Relaxed structures from a DFT study of the reaction AlMe3 → AlMe2* + Me* (dissociative adsorption) on bare Mo(110)

They can include metastable forms and reference structures, such as a clean host or a free molecule. Learned potentials proposed many of the starting structures, and made any amorphous part.

A slab (Mo64), relaxed in r2SCAN+rVV10 with the first 32 atoms held:
64
Lattice="10.8912 0 0 -3.6304 10.2683 0 0 0 25" pbc="T T F"
Mo 0.908 1.284 6
Mo 3.63 1.284 6
Mo 6.353 1.284 6
Mo 9.076 1.284 6
Mo 0 3.851 6
Mo 2.723 3.851 6
Mo 5.446 3.851 6
Mo 8.168 3.851 6
Mo -0.908 6.418 6
Mo 1.815 6.418 6
Mo 4.538 6.418 6
Mo 7.261 6.418 6
Mo -1.815 8.985 6
Mo 0.908 8.985 6
Mo 3.63 8.985 6
Mo 6.353 8.985 6
Mo 0 0 8.223
Mo 2.723 0 8.223
Mo 5.446 0 8.223
Mo 8.168 0 8.223
Mo -0.908 2.567 8.223
Mo 1.815 2.567 8.223
Mo 4.538 2.567 8.223
Mo 7.261 2.567 8.223
Mo -1.815 5.134 8.223
Mo 0.908 5.134 8.223
Mo 3.63 5.134 8.223
Mo 6.353 5.134 8.223
Mo -2.723 7.701 8.223
Mo 0 7.701 8.223
Mo 2.723 7.701 8.223
Mo 5.446 7.701 8.223
Mo 0.908 1.283 10.455
Mo 3.631 1.283 10.455
Mo 6.354 1.284 10.455
Mo 9.076 1.283 10.455
Mo 0 3.851 10.455
Mo 2.722 3.851 10.455
Mo 5.445 3.85 10.455
Mo 8.169 3.851 10.454
Mo -0.908 6.419 10.454
Mo 1.814 6.419 10.455
Mo 4.538 6.417 10.455
Mo 7.261 6.417 10.456
Mo -1.815 8.985 10.456
Mo 0.907 8.985 10.454
Mo 3.63 8.985 10.455
Mo 6.353 8.984 10.454
Mo 0 -0.001 12.586
Mo 2.725 0 12.587
Mo 5.445 0 12.588
Mo 8.168 0.001 12.586
Mo 1.813 2.567 12.585
Mo 4.538 2.566 12.586
Mo 7.261 2.568 12.585
Mo 9.982 2.568 12.587
Mo -1.815 5.135 12.587
Mo 0.907 5.134 12.586
Mo 3.63 5.134 12.586
Mo 6.353 5.133 12.588
Mo -2.724 7.701 12.587
Mo 0.001 7.702 12.585
Mo 2.722 7.703 12.587
Mo 5.447 7.7 12.585

A slab (AlC3H9Mo64), relaxed in r2SCAN+rVV10 with the first 32 atoms held:
77
Lattice="10.8912 0 0 -3.6304 10.2683 0 0 0 25" pbc="T T F"
Mo 0.908 1.284 6
Mo 3.63 1.284 6
Mo 6.353 1.284 6
Mo 9.076 1.284 6
Mo 0 3.851 6
Mo 2.723 3.851 6
Mo 5.446 3.851 6
Mo 8.168 3.851 6
Mo -0.908 6.418 6
Mo 1.815 6.418 6
Mo 4.538 6.418 6
Mo 7.261 6.418 6
Mo -1.815 8.985 6
Mo 0.908 8.985 6
Mo 3.63 8.985 6
Mo 6.353 8.985 6
Mo 0 0 8.223
Mo 2.723 0 8.223
Mo 5.446 0 8.223
Mo 8.168 0 8.223
Mo -0.908 2.567 8.223
Mo 1.815 2.567 8.223
Mo 4.538 2.567 8.223
Mo 7.261 2.567 8.223
Mo -1.815 5.134 8.223
Mo 0.908 5.134 8.223
Mo 3.63 5.134 8.223
Mo 6.353 5.134 8.223
Mo -2.723 7.701 8.223
Mo 0 7.701 8.223
Mo 2.723 7.701 8.223
Mo 5.446 7.701 8.223
Mo 0.903 1.281 10.447
Mo 6.343 1.291 10.448
Mo 9.073 1.283 10.447
Mo 8.168 3.85 10.447
Mo -0.91 6.42 10.446
Mo 4.539 6.423 10.447
Mo 0.908 8.985 10.447
Mo 3.63 8.988 10.447
Mo 3.616 1.294 10.465
Mo 0.009 3.847 10.46
Mo 2.74 3.839 10.472
Mo 5.431 3.86 10.465
Mo 1.822 6.41 10.46
Mo 7.262 6.412 10.455
Mo -1.81 8.985 10.455
Mo 6.356 8.983 10.462
Mo 8.168 0 12.583
Mo 7.289 2.568 12.566
Mo 9.952 2.569 12.57
Mo -1.819 5.145 12.593
Mo 0.88 5.154 12.556
Mo 6.374 5.152 12.574
Mo -2.71 7.692 12.598
Mo -0.012 7.701 12.593
Mo 2.71 7.731 12.57
Mo 5.456 7.714 12.57
Mo -0.917 10.243 12.574
Mo 1.824 10.241 12.566
Mo 7.252 10.254 12.57
Mo 1.777 2.532 12.676
Mo 4.575 2.541 12.684
Mo 3.651 5.181 12.676
H 5.516 1.876 14.528
H 0.74 2.141 14.607
H 3.676 6.29 14.608
Al 3.192 3.519 14.785
C 4.798 2.383 15.231
C 1.457 2.661 15.292
C 3.423 5.441 15.293
H 4.424 1.549 15.833
H 5.459 3.013 15.834
H 0.845 3.423 15.784
H 2.501 5.764 15.784
H 1.707 1.871 16.008
H 4.251 5.468 16.009

A slab (AlC3H9Mo64), relaxed in r2SCAN+rVV10 with the first 32 atoms held:
77
Lattice="10.8912 0 0 -3.6304 10.2683 0 0 0 25" pbc="T T F"
Mo 0.908 1.284 6
Mo 3.63 1.284 6
Mo 6.353 1.284 6
Mo 9.076 1.284 6
Mo 0 3.851 6
Mo 2.723 3.851 6
Mo 5.446 3.851 6
Mo 8.168 3.851 6
Mo -0.908 6.418 6
Mo 1.815 6.418 6
Mo 4.538 6.418 6
Mo 7.261 6.418 6
Mo -1.815 8.985 6
Mo 0.908 8.985 6
Mo 3.63 8.985 6
Mo 6.353 8.985 6
Mo 0 0 8.223
Mo 2.723 0 8.223
Mo 5.446 0 8.223
Mo 8.168 0 8.223
Mo -0.908 2.567 8.223
Mo 1.815 2.567 8.223
Mo 4.538 2.567 8.223
Mo 7.261 2.567 8.223
Mo -1.815 5.134 8.223
Mo 0.908 5.134 8.223
Mo 3.63 5.134 8.223
Mo 6.353 5.134 8.223
Mo -2.723 7.701 8.223
Mo 0 7.701 8.223
Mo 2.723 7.701 8.223
Mo 5.446 7.701 8.223
Mo 3.623 1.263 10.419
Mo 5.426 3.863 10.448
Mo 7.273 6.433 10.421
Mo -1.815 8.987 10.446
Mo 0.912 8.98 10.448
Mo 0.897 1.291 10.465
Mo 6.359 1.281 10.452
Mo 9.056 1.283 10.453
Mo 8.171 3.843 10.457
Mo 0 3.852 10.461
Mo 2.712 3.853 10.467
Mo -0.9 6.419 10.451
Mo 1.839 6.413 10.464
Mo 4.54 6.422 10.456
Mo 3.629 8.986 10.463
Mo 6.35 8.987 10.46
Mo 4.507 2.514 12.533
Mo 6.386 5.169 12.546
Mo 2.723 0.005 12.567
Mo 5.447 0.005 12.597
Mo 8.172 0.024 12.59
Mo 1.835 2.539 12.627
Mo -0.919 2.601 12.633
Mo 7.268 2.592 12.642
Mo 0.858 5.108 12.608
Mo 9.016 5.173 12.591
Mo -0.002 7.679 12.59
Mo 2.716 7.713 12.572
Mo 5.444 7.722 12.591
Mo 8.164 7.696 12.576
Mo -3.618 10.261 12.584
Mo 3.665 5.138 12.788
C 0.598 3.423 14.339
Al 5.237 3.932 14.724
H 0.639 4.471 14.73
H 2.848 5.821 14.678
H -0.359 3.02 14.754
H 1.393 2.878 14.892
C 3.632 5.205 15.185
H 3.066 4.525 15.83
H 4.174 5.923 15.806
H 6.74 2.708 16.411
C 5.935 3.441 16.49
H 6.332 4.323 17.003
H 5.15 3.014 17.12

A slab (AlC3H9Mo64), relaxed in r2SCAN+rVV10 with the first 32 atoms held:
77
Lattice="10.8912 0 0 -3.6304 10.2683 0 0 0 25" pbc="T T F"
Mo 0.908 1.284 6
Mo 3.63 1.284 6
Mo 6.353 1.284 6
Mo 9.076 1.284 6
Mo 0 3.851 6
Mo 2.723 3.851 6
Mo 5.446 3.851 6
Mo 8.168 3.851 6
Mo -0.908 6.418 6
Mo 1.815 6.418 6
Mo 4.538 6.418 6
Mo 7.261 6.418 6
Mo -1.815 8.985 6
Mo 0.908 8.985 6
Mo 3.63 8.985 6
Mo 6.353 8.985 6
Mo 0 0 8.223
Mo 2.723 0 8.223
Mo 5.446 0 8.223
Mo 8.168 0 8.223
Mo -0.908 2.567 8.223
Mo 1.815 2.567 8.223
Mo 4.538 2.567 8.223
Mo 7.261 2.567 8.223
Mo -1.815 5.134 8.223
Mo 0.908 5.134 8.223
Mo 3.63 5.134 8.223
Mo 6.353 5.134 8.223
Mo -2.723 7.701 8.223
Mo 0 7.701 8.223
Mo 2.723 7.701 8.223
Mo 5.446 7.701 8.223
Mo 6.346 1.263 10.419
Mo 8.15 3.863 10.447
Mo -0.896 6.433 10.42
Mo 0.908 8.987 10.446
Mo 3.634 8.98 10.448
Mo 0.887 1.284 10.453
Mo 3.62 1.291 10.465
Mo 9.082 1.281 10.453
Mo 0.003 3.842 10.457
Mo 2.723 3.851 10.461
Mo 5.435 3.853 10.467
Mo 1.823 6.419 10.451
Mo 4.561 6.413 10.464
Mo 7.262 6.423 10.455
Mo -1.819 8.987 10.46
Mo 6.352 8.986 10.463
Mo 7.23 2.515 12.533
Mo -1.784 5.172 12.542
Mo 0.005 0.024 12.591
Mo 5.446 0.005 12.568
Mo 8.171 0.005 12.597
Mo 4.558 2.539 12.627
Mo -0.9 2.592 12.644
Mo 1.804 2.601 12.632
Mo 3.58 5.108 12.608
Mo 0.847 5.172 12.59
Mo -2.724 7.722 12.591
Mo -0.004 7.696 12.575
Mo 2.722 7.679 12.589
Mo 5.439 7.711 12.572
Mo -0.894 10.261 12.584
Mo 6.387 5.136 12.787
C 3.319 3.423 14.338
Al 7.967 3.933 14.724
H 3.358 4.47 14.731
H 5.566 5.796 14.675
H 2.363 3.017 14.753
H 4.114 2.876 14.89
C 6.355 5.19 15.189
H 5.793 4.507 15.834
H 6.886 5.917 15.808
H 9.571 2.814 16.39
C 8.674 3.429 16.482
H 7.93 2.855 17.041
H 8.928 4.314 17.074

A slab (AlC3H9Mo64), relaxed in r2SCAN+rVV10 with the first 32 atoms held:
77
Lattice="10.8912 0 0 -3.6304 10.2683 0 0 0 25" pbc="T T F"
Mo 0.908 1.284 6
Mo 3.63 1.284 6
Mo 6.353 1.284 6
Mo 9.076 1.284 6
Mo 0 3.851 6
Mo 2.723 3.851 6
Mo 5.446 3.851 6
Mo 8.168 3.851 6
Mo -0.908 6.418 6
Mo 1.815 6.418 6
Mo 4.538 6.418 6
Mo 7.261 6.418 6
Mo -1.815 8.985 6
Mo 0.908 8.985 6
Mo 3.63 8.985 6
Mo 6.353 8.985 6
Mo 0 0 8.223
Mo 2.723 0 8.223
Mo 5.446 0 8.223
Mo 8.168 0 8.223
Mo -0.908 2.567 8.223
Mo 1.815 2.567 8.223
Mo 4.538 2.567 8.223
Mo 7.261 2.567 8.223
Mo -1.815 5.134 8.223
Mo 0.908 5.134 8.223
Mo 3.63 5.134 8.223
Mo 6.353 5.134 8.223
Mo -2.723 7.701 8.223
Mo 0 7.701 8.223
Mo 2.723 7.701 8.223
Mo 5.446 7.701 8.223
Mo 0.903 1.281 10.446
Mo 6.342 1.291 10.447
Mo 9.072 1.283 10.447
Mo 8.168 3.849 10.447
Mo -0.91 6.419 10.445
Mo 4.539 6.423 10.446
Mo 0.908 8.984 10.447
Mo 3.63 8.988 10.447
Mo 3.617 1.294 10.465
Mo 0.01 3.847 10.46
Mo 2.739 3.838 10.472
Mo 5.431 3.861 10.465
Mo 1.822 6.41 10.46
Mo 7.262 6.412 10.455
Mo -1.81 8.987 10.456
Mo 6.356 8.983 10.461
Mo 8.168 0.001 12.583
Mo 7.29 2.567 12.566
Mo 9.952 2.569 12.57
Mo -1.82 5.145 12.593
Mo 0.879 5.155 12.556
Mo 6.374 5.152 12.574
Mo -2.711 7.692 12.599
Mo -0.011 7.7 12.592
Mo 2.71 7.731 12.57
Mo 5.456 7.715 12.569
Mo -0.918 10.242 12.574
Mo 1.824 10.24 12.566
Mo 7.253 10.253 12.569
Mo 1.777 2.533 12.676
Mo 4.576 2.539 12.683
Mo 3.65 5.181 12.676
H 5.52 1.874 14.528
H 0.745 2.139 14.609
H 3.68 6.288 14.612
Al 3.195 3.517 14.784
C 4.802 2.381 15.23
C 1.459 2.662 15.293
C 3.428 5.438 15.294
H 4.426 1.548 15.832
H 5.462 3.011 15.833
H 0.847 3.424 15.783
H 2.506 5.76 15.787
H 1.711 1.874 16.011
H 4.257 5.461 16.01

A slab (AlC3H9Mo64), relaxed in r2SCAN+rVV10 with the first 32 atoms held:
77
Lattice="10.8912 0 0 -3.6304 10.2683 0 0 0 25" pbc="T T F"
Mo 0.908 1.284 6
Mo 3.63 1.284 6
Mo 6.353 1.284 6
Mo 9.076 1.284 6
Mo 0 3.851 6
Mo 2.723 3.851 6
Mo 5.446 3.851 6
Mo 8.168 3.851 6
Mo -0.908 6.418 6
Mo 1.815 6.418 6
Mo 4.538 6.418 6
Mo 7.261 6.418 6
Mo -1.815 8.985 6
Mo 0.908 8.985 6
Mo 3.63 8.985 6
Mo 6.353 8.985 6
Mo 0 0 8.223
Mo 2.723 0 8.223
Mo 5.446 0 8.223
Mo 8.168 0 8.223
Mo -0.908 2.567 8.223
Mo 1.815 2.567 8.223
Mo 4.538 2.567 8.223
Mo 7.261 2.567 8.223
Mo -1.815 5.134 8.223
Mo 0.908 5.134 8.223
Mo 3.63 5.134 8.223
Mo 6.353 5.134 8.223
Mo -2.723 7.701 8.223
Mo 0 7.701 8.223
Mo 2.723 7.701 8.223
Mo 5.446 7.701 8.223
Mo 3.63 1.287 10.446
Mo 9.061 1.277 10.433
Mo 5.443 3.851 10.449
Mo 1.815 6.434 10.434
Mo -1.822 8.975 10.429
Mo 0.898 1.293 10.464
Mo 6.348 1.291 10.458
Mo 0.01 3.845 10.459
Mo 2.723 3.847 10.469
Mo 8.176 3.845 10.462
Mo -0.902 6.416 10.46
Mo 4.532 6.424 10.45
Mo 7.251 6.412 10.451
Mo 0.913 8.981 10.457
Mo 3.631 8.986 10.451
Mo 6.353 8.988 10.453
Mo 0.004 0.009 12.584
Mo 8.168 0.004 12.583
Mo -0.889 2.595 12.625
Mo 7.32 2.561 12.572
Mo 0.893 5.109 12.625
Mo 3.631 5.148 12.576
Mo 6.354 5.158 12.565
Mo 9.012 5.192 12.579
Mo -2.716 7.719 12.584
Mo 0.004 7.673 12.602
Mo 2.708 7.685 12.588
Mo 5.433 7.719 12.586
Mo -0.923 10.232 12.579
Mo 1.799 10.235 12.587
Mo 1.871 2.534 12.676
Mo 4.524 2.612 12.708
C 0.529 3.47 14.332
H 5.849 3.152 14.57
H -0.431 3.069 14.743
H 0.589 4.512 14.735
Al 3.591 1.212 14.761
H 1.318 2.912 14.883
C 5.146 2.511 15.142
H 5.783 1.784 15.658
H 4.707 3.193 15.877
H 2.053 0.018 16.452
C 2.904 0.697 16.526
H 3.684 0.197 17.108
H 2.589 1.579 17.094

A slab (AlC3H9Mo64), relaxed in r2SCAN+rVV10 with the first 32 atoms held:
77
Lattice="10.8912 0 0 -3.6304 10.2683 0 0 0 25" pbc="T T F"
Mo 0.908 1.284 6
Mo 3.63 1.284 6
Mo 6.353 1.284 6
Mo 9.076 1.284 6
Mo 0 3.851 6
Mo 2.723 3.851 6
Mo 5.446 3.851 6
Mo 8.168 3.851 6
Mo -0.908 6.418 6
Mo 1.815 6.418 6
Mo 4.538 6.418 6
Mo 7.261 6.418 6
Mo -1.815 8.985 6
Mo 0.908 8.985 6
Mo 3.63 8.985 6
Mo 6.353 8.985 6
Mo 0 0 8.223
Mo 2.723 0 8.223
Mo 5.446 0 8.223
Mo 8.168 0 8.223
Mo -0.908 2.567 8.223
Mo 1.815 2.567 8.223
Mo 4.538 2.567 8.223
Mo 7.261 2.567 8.223
Mo -1.815 5.134 8.223
Mo 0.908 5.134 8.223
Mo 3.63 5.134 8.223
Mo 6.353 5.134 8.223
Mo -2.723 7.701 8.223
Mo 0 7.701 8.223
Mo 2.723 7.701 8.223
Mo 5.446 7.701 8.223
Mo 6.354 1.29 10.449
Mo 9.07 1.297 10.45
Mo 0.005 3.855 10.442
Mo 1.814 6.414 10.45
Mo -1.817 8.974 10.448
Mo 0.893 8.973 10.436
Mo 3.638 8.972 10.442
Mo 0.915 1.279 10.458
Mo 3.628 1.286 10.466
Mo 2.733 3.844 10.461
Mo 5.467 3.843 10.462
Mo 8.166 3.853 10.452
Mo -0.916 6.411 10.458
Mo 4.538 6.414 10.451
Mo 7.253 6.424 10.459
Mo 6.353 8.988 10.454
Mo 2.752 0.023 12.643
Mo 10.873 0.003 12.58
Mo -0.881 2.558 12.56
Mo 1.784 2.584 12.614
Mo 0.924 5.134 12.582
Mo 3.623 5.138 12.578
Mo -1.802 5.152 12.556
Mo 6.331 5.155 12.578
Mo -2.71 7.718 12.591
Mo 0.007 7.738 12.582
Mo 2.742 7.698 12.588
Mo 5.452 7.703 12.592
Mo 1.841 10.207 12.57
Mo 4.526 10.261 12.598
Mo 4.539 2.507 12.666
Mo 7.262 2.588 12.724
C 2.919 1.742 14.369
H 7.887 3.684 14.728
H 2.91 0.705 14.781
Al 6.517 1.083 14.767
H 3.876 2.179 14.756
H 2.12 2.282 14.916
C 7.377 2.865 15.26
H 6.58 3.338 15.842
H 8.139 2.475 15.944
H 1.569 9.69 16.246
C 5.836 0.289 16.427
H 5.268 1.021 17.009
H 3.046 10.226 17.046

A slab (AlC3H9Mo64), relaxed in r2SCAN+rVV10 with the first 32 atoms held:
77
Lattice="10.8912 0 0 -3.6304 10.2683 0 0 0 25" pbc="T T F"
Mo 0.908 1.284 6
Mo 3.63 1.284 6
Mo 6.353 1.284 6
Mo 9.076 1.284 6
Mo 0 3.851 6
Mo 2.723 3.851 6
Mo 5.446 3.851 6
Mo 8.168 3.851 6
Mo -0.908 6.418 6
Mo 1.815 6.418 6
Mo 4.538 6.418 6
Mo 7.261 6.418 6
Mo -1.815 8.985 6
Mo 0.908 8.985 6
Mo 3.63 8.985 6
Mo 6.353 8.985 6
Mo 0 0 8.223
Mo 2.723 0 8.223
Mo 5.446 0 8.223
Mo 8.168 0 8.223
Mo -0.908 2.567 8.223
Mo 1.815 2.567 8.223
Mo 4.538 2.567 8.223
Mo 7.261 2.567 8.223
Mo -1.815 5.134 8.223
Mo 0.908 5.134 8.223
Mo 3.63 5.134 8.223
Mo 6.353 5.134 8.223
Mo -2.723 7.701 8.223
Mo 0 7.701 8.223
Mo 2.723 7.701 8.223
Mo 5.446 7.701 8.223
Mo 3.637 1.282 10.444
Mo 9.063 1.277 10.436
Mo 5.445 3.848 10.449
Mo 1.816 6.431 10.436
Mo -1.821 8.975 10.43
Mo 0.91 8.972 10.446
Mo 0.902 1.292 10.468
Mo 6.345 1.293 10.456
Mo 0.008 3.847 10.457
Mo 2.727 3.846 10.471
Mo 8.178 3.846 10.456
Mo -0.902 6.417 10.458
Mo 4.533 6.424 10.456
Mo 7.252 6.412 10.452
Mo 3.627 8.988 10.457
Mo 6.351 8.988 10.458
Mo 5.434 0.004 12.602
Mo 8.165 0.015 12.589
Mo 1.837 2.522 12.637
Mo -0.896 2.593 12.627
Mo 7.307 2.573 12.574
Mo 0.885 5.107 12.624
Mo 3.626 5.165 12.561
Mo 6.359 5.151 12.567
Mo 9.017 5.185 12.577
Mo -2.717 7.716 12.584
Mo 0.014 7.683 12.59
Mo 2.71 7.703 12.591
Mo 5.442 7.716 12.589
Mo -0.944 10.245 12.578
Mo -3.63 10.266 12.591
Mo 4.556 2.583 12.725
C 0.573 3.43 14.343
H -0.411 3.052 14.728
H 4.822 3.854 14.681
H 0.63 4.482 14.726
Al 3.826 1.058 14.775
H 1.32 2.871 14.936
C 4.45 2.964 15.22
H 3.581 3.314 15.788
H 5.256 2.72 15.921
H -0.696 9.509 16.37
C 3.418 0.21 16.496
H 4.347 0.052 17.055
H 2.769 0.842 17.109

A slab (AlC3H9Mo64), relaxed in r2SCAN+rVV10 with the first 32 atoms held:
77
Lattice="10.8912 0 0 -3.6304 10.2683 0 0 0 25" pbc="T T F"
Mo 0.908 1.284 6
Mo 3.63 1.284 6
Mo 6.353 1.284 6
Mo 9.076 1.284 6
Mo 0 3.851 6
Mo 2.723 3.851 6
Mo 5.446 3.851 6
Mo 8.168 3.851 6
Mo -0.908 6.418 6
Mo 1.815 6.418 6
Mo 4.538 6.418 6
Mo 7.261 6.418 6
Mo -1.815 8.985 6
Mo 0.908 8.985 6
Mo 3.63 8.985 6
Mo 6.353 8.985 6
Mo 0 0 8.223
Mo 2.723 0 8.223
Mo 5.446 0 8.223
Mo 8.168 0 8.223
Mo -0.908 2.567 8.223
Mo 1.815 2.567 8.223
Mo 4.538 2.567 8.223
Mo 7.261 2.567 8.223
Mo -1.815 5.134 8.223
Mo 0.908 5.134 8.223
Mo 3.63 5.134 8.223
Mo 6.353 5.134 8.223
Mo -2.723 7.701 8.223
Mo 0 7.701 8.223
Mo 2.723 7.701 8.223
Mo 5.446 7.701 8.223
Mo 0.888 1.277 10.438
Mo 9.092 1.287 10.446
Mo 8.18 3.869 10.416
Mo -0.908 6.43 10.448
Mo 1.817 6.398 10.44
Mo 4.538 6.429 10.436
Mo 7.26 6.418 10.449
Mo 3.625 1.288 10.469
Mo 6.349 1.265 10.457
Mo 0.003 3.844 10.465
Mo 2.732 3.841 10.461
Mo 5.431 3.862 10.455
Mo -1.818 8.986 10.452
Mo 0.914 8.976 10.454
Mo 3.633 8.988 10.454
Mo 6.347 8.992 10.47
Mo 7.304 2.626 12.521
Mo 10.865 0.009 12.587
Mo -0.89 2.548 12.614
Mo 1.827 2.586 12.624
Mo 3.615 5.112 12.623
Mo 6.341 5.128 12.599
Mo 9.068 5.125 12.572
Mo 0.839 5.185 12.57
Mo -2.72 7.701 12.596
Mo -0.013 7.721 12.578
Mo 2.755 7.686 12.605
Mo 5.496 7.652 12.57
Mo -0.9 10.261 12.582
Mo 4.552 2.532 12.702
Mo 4.496 10.243 12.697
Mo 1.789 10.256 12.664
C 3.21 3.492 14.354
C 2.976 9.206 14.408
H 2.934 8.076 14.593
Al 6.385 1.669 14.668
H 2.205 3.131 14.702
H 3.249 4.558 14.708
H 3.997 9.47 14.79
H 3.925 2.964 15.009
H 2.285 9.545 15.194
C 6.36 1.534 16.621
H 7.174 0.906 16.993
H 5.42 1.125 17
H 6.49 2.528 17.059
